Relaxed structures: Im-3m Li(100) on Pnma PdSi(011)

10 cells of Li(100) on 3 of PdSi(011), with [001] along [01-1]; the film is strained by +1.2% and −3.3% in the plane and +1.8% along its normal. The learned potential PET-MAD placed the film on the substrate, for up to three pairs of terminations. DFT then relaxed up to 6 Å on each side of the interface, with the rest of the substrate held and the rest of the film rigid, and the same atoms of each slab alone.

The interface (Li70Pd48Si48), relaxed in r2SCAN+rVV10:
166
Lattice="0 7.0309 0 -16.7976 0 0 0 0 35.84" pbc="T T F"
Si -14.938 0.62 6.827
Si -9.339 0.62 6.827
Si -3.74 0.62 6.827
Si -15.85 4.138 6.834
Si -10.251 4.138 6.834
Si -4.652 4.138 6.834
Pd -14.001 2.75 7.576
Pd -8.402 2.75 7.576
Pd -2.803 2.75 7.576
Pd -16.793 6.267 7.57
Pd -11.194 6.267 7.57
Pd -5.594 6.267 7.57
Pd -16.727 2.05 7.856
Pd -11.128 2.05 7.856
Pd -5.529 2.05 7.856
Pd -14.065 5.567 7.862
Pd -8.466 5.567 7.862
Pd -2.867 5.567 7.862
Si -13 0.632 8.455
Si -7.401 0.632 8.455
Si -1.802 0.632 8.455
Si -12.195 4.146 8.459
Si -6.596 4.146 8.459
Si -0.997 4.146 8.459
Si -14.985 2.096 9.643
Si -9.386 2.096 9.643
Si -3.787 2.096 9.643
Si -15.81 5.612 9.642
Si -10.211 5.612 9.642
Si -4.612 5.612 9.642
Pd -11.227 0.695 10.409
Pd -5.628 0.695 10.409
Pd -0.029 0.695 10.409
Pd -13.968 4.213 10.413
Pd -8.369 4.213 10.413
Pd -2.77 4.213 10.413
Pd -14.004 0.045 10.714
Pd -8.405 0.045 10.714
Pd -2.806 0.045 10.714
Pd -16.79 3.559 10.711
Pd -11.191 3.559 10.711
Pd -5.592 3.559 10.711
Si -13.027 2.152 11.488
Si -7.428 2.152 11.488
Si -1.829 2.152 11.488
Si -12.169 5.666 11.49
Si -6.569 5.666 11.49
Si -0.97 5.666 11.49
Si -15.785 0.2 12.57
Si -10.196 0.195 12.575
Si -4.606 0.195 12.573
Si -14.991 3.71 12.576
Si -9.402 3.712 12.576
Si -3.812 3.715 12.572
Pd -11.217 2.276 13.385
Pd -5.631 2.279 13.38
Pd -0.012 2.288 13.372
Pd -13.966 5.794 13.382
Pd -8.381 5.792 13.386
Pd -2.787 5.803 13.372
Pd -8.434 1.665 13.644
Pd -11.164 5.18 13.648
Pd -14.019 1.645 13.673
Pd -2.841 1.671 13.652
Pd -16.754 5.187 13.654
Pd -5.578 5.16 13.674
Si -6.597 0.231 14.422
Si -1.008 0.245 14.412
Si -12.999 3.746 14.426
Si -1.79 3.76 14.412
Si -12.198 0.23 14.477
Si -7.4 3.745 14.476
Si -15.786 1.688 15.604
Si -3.811 5.2 15.602
Si -10.204 1.744 15.655
Si -4.672 1.704 15.654
Si -14.925 5.221 15.656
Si -9.393 5.256 15.657
Pd -2.764 0.247 16.192
Pd -8.332 0.337 16.192
Pd -0.036 3.764 16.196
Pd -11.265 3.854 16.202
Pd -13.934 0.309 16.309
Pd -5.663 3.821 16.308
Pd -2.822 3.096 16.494
Pd -16.776 6.613 16.496
Pd -13.982 3.136 16.583
Pd -8.377 3.147 16.617
Pd -5.614 6.648 16.579
Pd -11.218 6.664 16.617
Si -1.059 1.677 17.338
Si -1.744 5.192 17.339
Si -6.556 1.769 17.494
Si -12.028 1.866 17.453
Si -13.044 5.292 17.495
Si -7.567 5.385 17.453
Li -15.553 1.541 18.25
Li -4.052 5.033 18.242
Li -3.911 1.257 18.276
Li -15.685 4.777 18.282
Li -9.576 0.725 18.367
Li -10.005 4.227 18.375
Li -13.245 0.372 18.922
Li -6.369 3.877 18.92
Li -13.206 3.443 19.169
Li -6.364 6.949 19.174
Li -1.614 3.313 19.309
Li -1.188 6.829 19.306
Li -8.044 2.21 20.117
Li -11.533 5.749 20.096
Li -11.261 2.016 20.212
Li -8.326 5.54 20.208
Li -4.923 2.263 20.623
Li -14.643 5.761 20.624
Li -15.071 2.309 20.92
Li -4.466 5.82 20.903
Li -2.819 0.748 22.013
Li -16.758 4.256 22.004
Li -9.719 0.411 22.097
Li -9.849 3.929 22.091
Li -16.639 0.423 22.152
Li -6.557 0.47 22.231
Li -13.052 0.602 22.185
Li -2.933 3.938 22.174
Li -12.991 3.992 22.231
Li -6.514 4.13 22.176
Li -14.821 2.294 24.012
Li -11.461 2.294 24.012
Li -8.102 2.294 24.012
Li -4.742 2.294 24.012
Li -1.383 2.294 24.012
Li -14.821 5.809 24.012
Li -11.461 5.809 24.012
Li -8.102 5.809 24.012
Li -4.742 5.809 24.012
Li -1.383 5.809 24.012
Li -16.5 0.54 25.726
Li -13.141 0.54 25.726
Li -9.781 0.54 25.726
Li -6.422 0.54 25.726
Li -3.062 0.54 25.726
Li -16.5 4.055 25.726
Li -13.141 4.055 25.726
Li -9.781 4.055 25.726
Li -6.422 4.055 25.726
Li -3.062 4.055 25.726
Li -14.82 2.305 27.442
Li -11.46 2.305 27.442
Li -8.101 2.305 27.442
Li -4.741 2.305 27.442
Li -1.382 2.305 27.442
Li -14.82 5.82 27.442
Li -11.46 5.82 27.442
Li -8.101 5.82 27.442
Li -4.741 5.82 27.442
Li -1.382 5.82 27.442
Li -16.5 0.549 29.321
Li -13.14 0.549 29.321
Li -9.781 0.549 29.321
Li -6.421 0.549 29.321
Li -3.062 0.549 29.321
Li -16.5 4.065 29.321
Li -13.14 4.065 29.321
Li -9.781 4.065 29.321
Li -6.421 4.065 29.321
Li -3.062 4.065 29.321

The strained slab of Im-3m Li(100) alone (Li70), relaxed in r2SCAN+rVV10:
70
Lattice="0 7.0309 0 -16.7976 0 0 0 0 24" pbc="T T F"
Li -16.498 0.586 6.435
Li -13.138 0.586 6.435
Li -9.779 0.586 6.435
Li -6.419 0.586 6.435
Li -3.06 0.586 6.435
Li -16.498 4.101 6.435
Li -13.138 4.101 6.435
Li -9.779 4.101 6.435
Li -6.419 4.101 6.435
Li -3.06 4.101 6.435
Li -14.818 2.342 8.383
Li -11.459 2.342 8.383
Li -8.099 2.342 8.383
Li -4.74 2.342 8.383
Li -1.38 2.342 8.383
Li -14.818 5.858 8.383
Li -11.459 5.858 8.383
Li -8.099 5.858 8.383
Li -4.74 5.858 8.383
Li -1.38 5.858 8.383
Li -16.498 0.583 10.226
Li -13.139 0.583 10.226
Li -9.779 0.583 10.226
Li -6.419 0.583 10.226
Li -3.06 0.583 10.226
Li -16.498 4.098 10.226
Li -13.139 4.098 10.226
Li -9.779 4.098 10.226
Li -6.419 4.098 10.226
Li -3.06 4.098 10.226
Li -14.818 2.339 12
Li -11.459 2.339 12
Li -8.099 2.339 12
Li -4.74 2.339 12
Li -1.38 2.339 12
Li -14.818 5.854 12
Li -11.459 5.854 12
Li -8.099 5.854 12
Li -4.74 5.854 12
Li -1.38 5.854 12
Li -16.498 0.585 13.714
Li -13.138 0.585 13.714
Li -9.779 0.585 13.714
Li -6.419 0.585 13.714
Li -3.06 0.585 13.714
Li -16.498 4.1 13.714
Li -13.138 4.1 13.714
Li -9.779 4.1 13.714
Li -6.419 4.1 13.714
Li -3.06 4.1 13.714
Li -14.817 2.349 15.43
Li -11.458 2.349 15.43
Li -8.098 2.349 15.43
Li -4.739 2.349 15.43
Li -1.379 2.349 15.43
Li -14.817 5.865 15.43
Li -11.458 5.865 15.43
Li -8.098 5.865 15.43
Li -4.739 5.865 15.43
Li -1.379 5.865 15.43
Li -16.497 0.594 17.308
Li -13.138 0.594 17.308
Li -9.778 0.594 17.308
Li -6.419 0.594 17.308
Li -3.059 0.594 17.308
Li -16.497 4.11 17.308
Li -13.138 4.11 17.308
Li -9.778 4.11 17.308
Li -6.419 4.11 17.308
Li -3.059 4.11 17.308
